Relaxed structures: Co(0001) on HfO2(−111) (baddeleyite structure)

The metal film is strained to fit the substrate, and the learned potential PET-MAD placed it. DFT then relaxed the substrate's upper half and the film's two nearest planes, with the rest of the film rigid.

The substrate's slab alone (24 Hf and 48 O atoms), relaxed in r2SCAN+rVV10:
72
Lattice="6.7021 0 0 -0.258 13.0265 0 0 0 27.1423" pbc="T T F"
O 1.703 1.589 5.5
O 4.925 8.103 5.5
O 4.651 2.442 5.941
O 1.171 8.955 5.941
O 3.186 5.781 6.031
O 6.408 12.294 6.031
Hf 6.648 1.502 6.378
O 0.093 3.618 6.38
Hf 3.168 8.015 6.378
O 3.315 10.131 6.38
Hf 4.805 4.388 6.647
Hf 1.325 10.902 6.647
O 6.168 5.974 6.684
O 2.688 12.487 6.684
Hf 3.057 1.513 6.936
Hf 1.404 5.097 6.925
Hf 6.279 8.026 6.936
Hf 4.626 11.61 6.925
O 2.854 3.661 7.435
O 6.076 10.174 7.435
O 5.052 0.548 7.64
O 1.572 7.061 7.64
O 1.117 1.445 7.983
O 4.339 7.959 7.983
O 5.04 4.091 8.615
O 1.56 10.605 8.615
O 1.119 4.788 8.985
O 4.341 11.302 8.985
O 3.332 1.727 9.221
O -0.148 8.24 9.221
Hf 3.088 3.913 9.527
Hf 6.31 10.426 9.527
O 3.292 5.942 9.63
O -0.188 12.456 9.63
Hf 4.828 0.315 9.787
Hf 1.348 6.828 9.787
Hf 1.358 0.984 9.957
Hf 4.58 7.497 9.957
O 6.114 1.894 10.106
O 2.634 8.407 10.106
Hf 6.303 3.931 10.23
Hf 2.823 10.444 10.23
O 6.098 6.084 10.524
O 2.618 12.597 10.524
O 1.585 3.031 10.762
O 4.807 9.545 10.762
O 4.363 3.739 11.138
O 0.883 10.252 11.138
O 1.595 6.378 11.766
O 4.817 12.892 11.766
O 1.143 0.753 12.1
O 4.365 7.266 12.1
O 6.553 4.163 12.325
O 3.073 10.677 12.325
Hf 1.307 2.723 12.814
Hf 6.361 6.307 12.821
Hf 4.529 9.236 12.814
Hf 2.881 12.82 12.821
O 3.243 1.847 13.067
Hf 4.604 3.434 13.105
O 6.465 8.36 13.067
Hf 1.124 9.947 13.105
O 2.615 4.203 13.366
Hf 2.768 6.32 13.368
O 5.837 10.716 13.366
Hf 5.99 12.834 13.368
O 6.228 2.035 13.71
O 2.748 8.548 13.71
O 4.759 5.381 13.814
O 1.279 11.894 13.814
O 1.012 6.234 14.253
O 4.234 12.747 14.253

The strained film alone (68 Co atoms), relaxed in r2SCAN+rVV10:
68
Lattice="6.7021 0 0 -0.258 13.0265 0 0 0 27.1423" pbc="T T F"
Co 3.15 0.669 16.3
Co 0.769 1.435 16.3
Co 5.09 2.201 16.3
Co 2.71 2.968 16.3
Co 0.329 3.734 16.3
Co 4.651 4.5 16.3
Co 2.27 5.267 16.3
Co -0.111 6.033 16.3
Co 4.211 6.799 16.3
Co 1.83 7.565 16.3
Co 6.152 8.332 16.3
Co 3.771 9.098 16.3
Co 1.391 9.864 16.3
Co 5.712 10.63 16.3
Co 3.331 11.397 16.3
Co 0.951 12.163 16.3
Co 5.272 12.929 16.3
Co 1.78 0.442 18.243
Co 6.102 1.209 18.243
Co 3.721 1.975 18.243
Co 1.34 2.741 18.243
Co 5.662 3.507 18.243
Co 3.281 4.274 18.243
Co 0.901 5.04 18.243
Co 5.222 5.806 18.243
Co 2.841 6.572 18.243
Co 0.461 7.339 18.243
Co 4.782 8.105 18.243
Co 2.402 8.871 18.243
Co 0.021 9.638 18.243
Co 4.343 10.404 18.243
Co 1.962 11.17 18.243
Co 6.283 11.936 18.243
Co 3.903 12.703 18.243
Co 3.144 0.668 20.29
Co 0.763 1.434 20.29
Co 5.084 2.2 20.29
Co 2.704 2.967 20.29
Co 0.323 3.733 20.29
Co 4.645 4.499 20.29
Co 2.264 5.266 20.29
Co -0.117 6.032 20.29
Co 4.205 6.798 20.29
Co 1.824 7.564 20.29
Co 6.146 8.331 20.29
Co 3.765 9.097 20.29
Co 1.385 9.863 20.29
Co 5.706 10.629 20.29
Co 3.325 11.396 20.29
Co 0.945 12.162 20.29
Co 5.266 12.928 20.29
Co 1.703 0.412 22.294
Co 6.025 1.179 22.294
Co 3.644 1.945 22.294
Co 1.263 2.711 22.294
Co 5.585 3.478 22.294
Co 3.204 4.244 22.294
Co 0.824 5.01 22.294
Co 5.145 5.776 22.294
Co 2.764 6.542 22.294
Co 0.384 7.309 22.294
Co 4.705 8.075 22.294
Co 2.325 8.841 22.294
Co -0.056 9.608 22.294
Co 4.266 10.374 22.294
Co 1.885 11.14 22.294
Co 6.206 11.906 22.294
Co 3.826 12.673 22.294
